Relaxed structures from a DFT study of the W vacancy at the 1/2⟨111⟩ 71° mixed dislocation in W (Im-3m)

They can include metastable forms and reference structures, such as a clean host or a free molecule. Learned potentials proposed many of the starting structures, and made any amorphous part.

The defect in the dipole's cell (W608), relaxed in PBEsol with the first 414 atoms held:
608
Lattice="37.532 0 -0.4553 1.2473 31.2353 0.4388 0 0 8.1959" pbc="T T T"
W 36.922 8.81 -0.157
W 33.022 10.916 -0.154
W 36.726 13.341 -0.213
W 25.342 1.913 -0.13
W 33.29 2.059 -0.055
W 29.279 4.149 -0.1
W 21.42 4.219 -0.142
W 37.208 4.397 -0.07
W 25.363 6.362 -0.116
W 33.159 6.452 -0.11
W 17.566 6.561 -0.118
W 29.231 8.595 -0.12
W 21.526 8.669 -0.101
W 25.385 10.83 -0.106
W 17.797 11.057 -0.054
W 37.399 0.061 0.01
W 13.908 8.953 -0.039
W 6.756 9.249 0.12
W 10.371 11.446 0.058
W 6.653 13.708 0.131
W 2.994 11.273 0.212
W 3.523 6.744 0.343
W 3.838 2.419 0.469
W 7.911 0.322 0.568
W 7.907 4.784 0.565
W 15.943 0.062 0.672
W 20.04 2.066 0.737
W 11.978 2.424 0.666
W 35.546 11.012 0.735
W 27.98 1.911 0.811
W 24.043 4.155 0.781
W 31.907 4.207 0.823
W 16.131 4.413 0.751
W 27.957 6.356 0.797
W 20.171 6.474 0.792
W 35.771 6.537 0.798
W 12.288 6.76 0.789
W 24.091 8.611 0.802
W 31.803 8.641 0.783
W 16.423 8.842 0.838
W 27.934 10.818 0.79
W 20.313 10.959 0.836
W 35.968 2.169 0.872
W 12.826 11.303 0.92
W 16.62 13.393 0.892
W 9.076 9.259 1.008
W 9.16 13.718 0.997
W 12.926 15.843 0.955
W 9.161 18.182 1.005
W 5.337 20.39 1.029
W 12.977 20.359 0.983
W 1.452 22.523 1.033
W 9.16 22.655 1.008
W 13.052 24.835 1.013
W 5.264 24.85 1.003
W 1.271 26.945 0.972
W 9.16 27.111 1.008
W 5.193 29.272 0.968
W 13.122 29.267 1.047
W 5.451 11.428 1.072
W 1.678 13.475 1.123
W 5.385 15.907 1.051
W 1.591 18.018 1.079
W 1.912 8.925 1.174
W 2.36 4.516 1.311
W 6.277 6.861 1.318
W 33.258 31.059 1.315
W 2.561 0.18 1.399
W 6.558 2.53 1.437
W 37.383 29.07 1.386
W 10.575 0.283 1.526
W 37.806 20.226 1.523
W 37.581 24.701 1.46
W 14.682 2.297 1.61
W 10.719 4.663 1.593
W 34.229 13.221 1.635
W 37.92 15.684 1.569
W 22.698 1.971 1.667
W 30.627 1.967 1.747
W 26.66 4.128 1.707
W 18.784 4.309 1.671
W 34.549 4.293 1.742
W 22.768 6.404 1.702
W 30.556 6.389 1.712
W 14.949 6.658 1.708
W 26.66 8.584 1.707
W 18.968 8.748 1.732
W 34.368 8.715 1.682
W 30.483 10.849 1.685
W 22.843 10.88 1.731
W 11.452 9.096 1.848
W 15.3 11.17 1.795
W 19.111 13.28 1.779
W 15.421 15.735 1.838
W 7.911 11.514 1.931
W 11.654 13.638 1.864
W 7.902 15.95 1.929
W 11.69 18.141 1.892
W 15.507 20.279 1.878
W 7.886 20.421 1.924
W 4.017 22.598 1.932
W 11.729 22.629 1.912
W 15.649 24.765 1.923
W 7.863 24.883 1.917
W 3.912 27.032 1.891
W 11.777 27.084 1.933
W 7.839 29.327 1.903
W 4.376 9.074 2.019
W 4.16 13.613 1.998
W 4.102 18.114 1.963
W 15.78 29.173 1.978
W 19.877 31.177 2.043
W 0.517 11.131 2.072
W 0.861 6.637 2.158
W 35.952 31.177 2.249
W 5.245 0.282 2.342
W 1.129 2.289 2.257
W 5.096 4.655 2.27
W 9.261 2.533 2.429
W 13.256 0.18 2.469
W 17.369 2.176 2.541
W 9.531 6.867 2.54
W 36.726 13.341 2.519
W 25.342 1.913 2.602
W 29.279 4.149 2.632
W 21.42 4.219 2.59
W 13.451 4.529 2.555
W 25.363 6.362 2.616
W 33.159 6.452 2.622
W 17.566 6.561 2.614
W 29.231 8.595 2.612
W 21.526 8.669 2.631
W 36.922 8.81 2.575
W 25.385 10.83 2.626
W 33.022 10.916 2.578
W 37.399 0.061 2.742
W 33.29 2.059 2.677
W 37.208 4.397 2.662
W 13.908 8.953 2.693
W 17.797 11.057 2.678
W 14.137 13.515 2.74
W 10.371 11.446 2.79
W 10.42 15.925 2.807
W 14.206 18.062 2.78
W 6.628 18.173 2.849
W 10.435 20.409 2.82
W 6.588 22.644 2.835
W 14.294 22.57 2.815
W 2.66 24.786 2.824
W 10.456 24.877 2.831
W 6.541 27.09 2.815
W 2.529 29.18 2.769
W 10.478 29.326 2.844
W 6.756 9.249 2.852
W 2.994 11.273 2.944
W 6.653 13.708 2.863
W 2.88 15.809 2.904
W 2.798 20.323 2.869
W 14.401 27.02 2.856
W 3.523 6.744 3.075
W 3.838 2.419 3.201
W 7.911 0.322 3.3
W 7.907 4.784 3.297
W 15.943 0.062 3.404
W 11.978 2.424 3.398
W 27.98 1.911 3.543
W 20.04 2.066 3.469
W 24.043 4.155 3.513
W 16.131 4.413 3.483
W 27.957 6.356 3.529
W 20.171 6.474 3.524
W 35.771 6.537 3.53
W 12.288 6.76 3.521
W 24.091 8.611 3.534
W 31.803 8.641 3.515
W 27.934 10.818 3.522
W 35.546 11.012 3.467
W 35.968 2.169 3.604
W 31.907 4.207 3.555
W 16.423 8.842 3.57
W 20.313 10.959 3.568
W 16.62 13.393 3.624
W 9.076 9.259 3.741
W 12.826 11.303 3.652
W 9.16 13.718 3.729
W 12.926 15.843 3.687
W 9.161 18.182 3.737
W 12.977 20.359 3.715
W 9.16 22.655 3.74
W 13.052 24.835 3.745
W 5.264 24.85 3.735
W 1.271 26.945 3.704
W 9.16 27.111 3.74
W 5.193 29.272 3.7
W 5.451 11.428 3.804
W 5.385 15.907 3.783
W 1.591 18.018 3.811
W 5.337 20.39 3.761
W 1.452 22.523 3.765
W 13.122 29.267 3.779
W 1.912 8.925 3.906
W 1.678 13.475 3.855
W 2.36 4.516 4.043
W 6.277 6.861 4.05
W 33.258 31.059 4.047
W 2.561 0.18 4.131
W 37.383 29.07 4.118
W 6.558 2.53 4.169
W 37.581 24.701 4.192
W 10.576 0.283 4.258
W 14.682 2.297 4.342
W 10.719 4.663 4.325
W 37.92 15.684 4.301
W 37.806 20.226 4.255
W 22.698 1.971 4.399
W 26.66 4.128 4.439
W 18.784 4.309 4.403
W 22.768 6.404 4.434
W 30.556 6.389 4.444
W 14.949 6.658 4.44
W 26.66 8.584 4.439
W 34.368 8.715 4.414
W 30.483 10.849 4.417
W 34.229 13.221 4.367
W 30.627 1.967 4.479
W 34.549 4.293 4.474
W 18.968 8.748 4.464
W 22.843 10.88 4.463
W 15.3 11.17 4.526
W 19.111 13.28 4.511
W 11.452 9.096 4.58
W 11.655 13.638 4.596
W 15.421 15.735 4.57
W 11.69 18.141 4.624
W 15.507 20.279 4.61
W 11.729 22.629 4.644
W 7.863 24.883 4.649
W 3.912 27.032 4.623
W 7.839 29.327 4.635
W 7.911 11.514 4.663
W 4.16 13.613 4.73
W 7.902 15.95 4.661
W 4.102 18.114 4.695
W 7.886 20.421 4.656
W 4.017 22.598 4.664
W 15.649 24.765 4.655
W 11.777 27.084 4.665
W 15.78 29.173 4.71
W 4.376 9.074 4.751
W 0.517 11.131 4.804
W 19.877 31.177 4.775
W 0.861 6.637 4.89
W 1.129 2.289 4.989
W 5.096 4.655 5.002
W 35.952 31.177 4.981
W 5.245 0.282 5.074
W 13.256 0.18 5.201
W 9.261 2.533 5.161
W 25.342 1.913 5.334
W 17.369 2.176 5.273
W 21.42 4.219 5.322
W 13.451 4.529 5.287
W 25.363 6.362 5.348
W 17.566 6.561 5.346
W 9.53 6.866 5.272
W 29.231 8.595 5.344
W 36.922 8.81 5.307
W 33.022 10.916 5.31
W 36.726 13.341 5.251
W 33.29 2.059 5.409
W 29.279 4.149 5.364
W 37.207 4.397 5.394
W 33.159 6.452 5.354
W 21.526 8.669 5.363
W 13.908 8.953 5.425
W 25.385 10.83 5.358
W 17.797 11.057 5.41
W 37.399 0.061 5.474
W 10.371 11.446 5.522
W 14.137 13.515 5.472
W 10.42 15.925 5.539
W 14.206 18.062 5.511
W 14.294 22.57 5.547
W 6.541 27.09 5.547
W 2.529 29.18 5.501
W 6.756 9.249 5.584
W 6.653 13.708 5.595
W 2.88 15.809 5.636
W 6.628 18.173 5.581
W 2.798 20.323 5.601
W 10.435 20.409 5.552
W 6.588 22.644 5.567
W 2.66 24.786 5.556
W 10.456 24.877 5.563
W 14.401 27.02 5.588
W 10.478 29.326 5.576
W 2.994 11.273 5.676
W 3.523 6.744 5.807
W 3.838 2.419 5.933
W 7.911 0.322 6.032
W 7.907 4.784 6.029
W 15.943 0.062 6.136
W 11.978 2.424 6.13
W 20.04 2.066 6.201
W 24.043 4.155 6.245
W 16.131 4.413 6.215
W 31.803 8.641 6.246
W 35.546 11.012 6.199
W 27.98 1.911 6.275
W 35.968 2.169 6.336
W 31.907 4.207 6.287
W 27.957 6.356 6.261
W 20.171 6.474 6.256
W 35.771 6.537 6.262
W 12.288 6.76 6.253
W 24.091 8.611 6.266
W 16.423 8.842 6.302
W 27.934 10.818 6.254
W 20.313 10.959 6.3
W 12.826 11.303 6.384
W 16.62 13.393 6.356
W 12.926 15.843 6.419
W 12.977 20.359 6.447
W 1.271 26.945 6.436
W 5.193 29.272 6.432
W 9.076 9.26 6.472
W 5.451 11.428 6.536
W 9.16 13.718 6.46
W 5.385 15.907 6.515
W 1.591 18.018 6.543
W 9.161 18.182 6.469
W 5.337 20.39 6.493
W 1.452 22.523 6.497
W 9.16 22.655 6.472
W 13.052 24.835 6.477
W 5.264 24.85 6.467
W 9.16 27.111 6.472
W 13.122 29.267 6.511
W 1.912 8.925 6.638
W 1.678 13.475 6.587
W 2.36 4.516 6.775
W 6.277 6.861 6.782
W 33.258 31.059 6.779
W 2.561 0.18 6.863
W 6.558 2.53 6.901
W 37.581 24.701 6.924
W 37.383 29.07 6.85
W 10.575 0.283 6.99
W 37.92 15.684 7.033
W 37.806 20.226 6.987
W 22.698 1.971 7.132
W 14.682 2.297 7.074
W 18.784 4.309 7.135
W 10.719 4.663 7.057
W 34.368 8.715 7.146
W 30.483 10.849 7.149
W 34.229 13.221 7.099
W 30.627 1.967 7.211
W 26.66 4.128 7.171
W 34.549 4.293 7.206
W 22.768 6.404 7.166
W 30.556 6.389 7.176
W 14.949 6.658 7.172
W 26.66 8.584 7.171
W 18.968 8.748 7.196
W 22.843 10.88 7.195
W 19.111 13.28 7.243
W 11.452 9.096 7.312
W 15.3 11.17 7.259
W 11.654 13.638 7.328
W 15.421 15.735 7.302
W 15.507 20.279 7.342
W 7.911 11.514 7.395
W 7.902 15.95 7.393
W 4.102 18.114 7.427
W 11.69 18.141 7.356
W 7.886 20.421 7.388
W 4.017 22.598 7.396
W 11.729 22.629 7.376
W 15.649 24.765 7.387
W 7.863 24.883 7.381
W 3.912 27.032 7.355
W 11.777 27.084 7.397
W 15.78 29.173 7.442
W 7.839 29.327 7.367
W 4.376 9.074 7.483
W 0.517 11.131 7.536
W 4.16 13.613 7.462
W 19.877 31.177 7.507
W 0.861 6.637 7.622
W 1.129 2.289 7.721
W 5.096 4.655 7.734
W 35.952 31.177 7.713
W 5.245 0.282 7.806
W 13.256 0.18 7.933
W 9.261 2.532 7.893
W 17.369 2.176 8.005
W 13.451 4.529 8.019
W 9.531 6.866 8.004
W 14.137 13.515 8.204
W 14.206 18.062 8.244
W 2.529 29.18 8.234
W 10.42 15.925 8.271
W 6.628 18.173 8.313
W 2.798 20.323 8.333
W 10.435 20.409 8.284
W 6.588 22.644 8.299
W 14.294 22.57 8.279
W 2.66 24.786 8.288
W 10.456 24.877 8.295
W 14.401 27.02 8.32
W 6.541 27.09 8.279
W 10.478 29.326 8.308
W 2.88 15.809 8.368
W 29.193 13.069 -0.139
W 21.614 13.178 -0.066
W 26.462 24.282 0.222
W 22.407 26.682 0.171
W 22.572 31.048 0.25
W 26.569 28.694 0.3
W 30.723 26.584 0.444
W 30.576 30.958 0.373
W 34.947 24.599 0.549
W 34.691 28.949 0.456
W 35.28 20.121 0.633
W 31.263 22.21 0.616
W 31.718 13.13 0.747
W 35.428 15.561 0.685
W 31.647 17.646 0.704
W 24.13 13.097 0.821
W 27.919 15.292 0.78
W 24.175 17.609 0.841
W 27.884 19.731 0.761
W 20.4 15.506 0.877
W 16.711 17.962 0.935
W 20.53 20.07 0.923
W 24.364 22.115 0.873
W 16.861 22.492 0.985
W 20.903 24.572 1.017
W 17.045 26.927 1.045
W 25.146 26.533 1.141
W 21.156 28.929 1.112
W 25.247 30.95 1.195
W 29.267 28.713 1.285
W 29.519 24.368 1.392
W 33.457 26.722 1.397
W 33.844 22.324 1.512
W 34.129 17.779 1.583
W 30.329 19.842 1.607
W 26.66 13.058 1.708
W 30.433 15.34 1.655
W 26.664 17.518 1.711
W 26.699 21.98 1.659
W 22.894 15.395 1.758
W 19.205 17.849 1.824
W 22.993 19.92 1.801
W 19.415 22.397 1.883
W 23.574 24.461 1.955
W 19.71 26.816 1.971
W 23.867 28.788 2.061
W 27.932 26.457 2.163
W 31.983 28.821 2.245
W 27.91 30.916 2.151
W 36.142 26.839 2.327
W 36.411 22.429 2.407
W 32.283 24.489 2.357
W 32.936 15.44 2.535
W 36.62 17.904 2.469
W 32.794 19.989 2.479
W 29.193 13.069 2.594
W 25.398 15.312 2.635
W 29.158 17.539 2.571
W 29 21.991 2.564
W 21.614 13.178 2.666
W 17.91 15.622 2.724
W 21.689 17.721 2.706
W 25.442 19.777 2.657
W 18.032 20.186 2.772
W 21.935 22.277 2.771
W 18.27 24.675 2.837
W 22.405 26.687 2.91
W 18.461 29.057 2.908
W 26.372 24.362 2.972
W 26.569 28.701 3.031
W 22.571 31.049 2.981
W 30.577 30.96 3.105
W 30.724 26.583 3.173
W 34.692 28.949 3.187
W 34.95 24.599 3.279
W 35.429 15.561 3.418
W 31.645 17.643 3.436
W 35.284 20.118 3.363
W 31.394 22.179 3.384
W 31.717 13.131 3.48
W 27.92 15.291 3.513
W 27.891 19.729 3.5
W 24.131 13.098 3.553
W 20.399 15.505 3.609
W 24.168 17.596 3.579
W 24.384 22.112 3.606
W 16.711 17.962 3.668
W 20.532 20.074 3.661
W 16.864 22.492 3.719
W 20.903 24.568 3.754
W 17.045 26.927 3.778
W 21.156 28.93 3.844
W 25.152 26.536 3.894
W 25.248 30.951 3.926
W 29.267 28.71 4.016
W 29.54 24.382 4.121
W 33.458 26.72 4.129
W 34.129 17.777 4.315
W 30.347 19.82 4.35
W 33.876 22.32 4.252
W 26.66 13.058 4.44
W 30.434 15.342 4.389
W 26.656 17.516 4.442
W 22.894 15.392 4.491
W 23.006 19.931 4.538
W 26.728 21.963 4.476
W 19.205 17.851 4.556
W 19.429 22.397 4.619
W 23.595 24.451 4.689
W 19.71 26.817 4.704
W 23.864 28.795 4.795
W 27.943 26.463 4.902
W 27.91 30.915 4.883
W 31.982 28.822 4.976
W 36.416 22.429 5.142
W 32.289 24.494 5.092
W 36.143 26.839 5.06
W 36.619 17.903 5.201
W 32.798 19.984 5.219
W 29.193 13.069 5.326
W 32.936 15.442 5.268
W 29.15 17.551 5.309
W 29.027 21.998 5.287
W 21.614 13.178 5.399
W 25.401 15.312 5.369
W 21.687 17.723 5.439
W 25.448 19.779 5.399
W 17.911 15.622 5.456
W 18.034 20.188 5.504
W 22.01 22.29 5.521
W 18.271 24.675 5.568
W 22.409 26.685 5.643
W 18.461 29.057 5.64
W 26.464 24.275 5.745
W 22.571 31.05 5.714
W 26.57 28.698 5.764
W 30.576 30.959 5.837
W 30.731 26.588 5.908
W 34.691 28.949 5.919
W 34.951 24.6 6.013
W 35.428 15.561 6.15
W 35.286 20.116 6.099
W 31.381 22.187 6.131
W 31.718 13.13 6.212
W 27.918 15.294 6.244
W 31.644 17.649 6.172
W 27.878 19.767 6.242
W 24.131 13.098 6.286
W 20.4 15.506 6.342
W 24.165 17.593 6.312
W 16.712 17.963 6.399
W 20.541 20.077 6.39
W 24.607 22.163 6.403
W 16.863 22.492 6.449
W 20.913 24.569 6.482
W 17.045 26.927 6.509
W 25.162 26.528 6.614
W 21.156 28.929 6.575
W 29.267 28.711 6.748
W 25.249 30.95 6.659
W 29.537 24.372 6.861
W 33.458 26.721 6.863
W 34.127 17.781 7.049
W 33.867 22.322 6.991
W 30.432 15.344 7.117
W 30.317 19.856 7.088
W 26.66 13.058 7.171
W 22.895 15.396 7.225
W 26.658 17.524 7.175
W 19.206 17.852 7.286
W 23.019 19.944 7.261
W 19.42 22.398 7.342
W 23.617 24.44 7.409
W 19.711 26.816 7.434
W 23.864 28.792 7.526
W 27.942 26.462 7.633
W 27.91 30.915 7.616
W 31.983 28.821 7.709
W 32.278 24.492 7.829
W 36.142 26.838 7.792
W 36.619 17.904 7.934
W 32.781 19.997 7.949
W 28.654 22.096 7.911
W 36.412 22.43 7.874
W 32.935 15.442 7.999
W 29.159 17.541 8.034
W 25.402 15.315 8.1
W 25.462 19.822 8.111
W 17.911 15.622 8.188
W 21.69 17.727 8.169
W 18.03 20.186 8.234
W 21.941 22.281 8.225
W 18.269 24.676 8.3
W 18.461 29.057 8.373
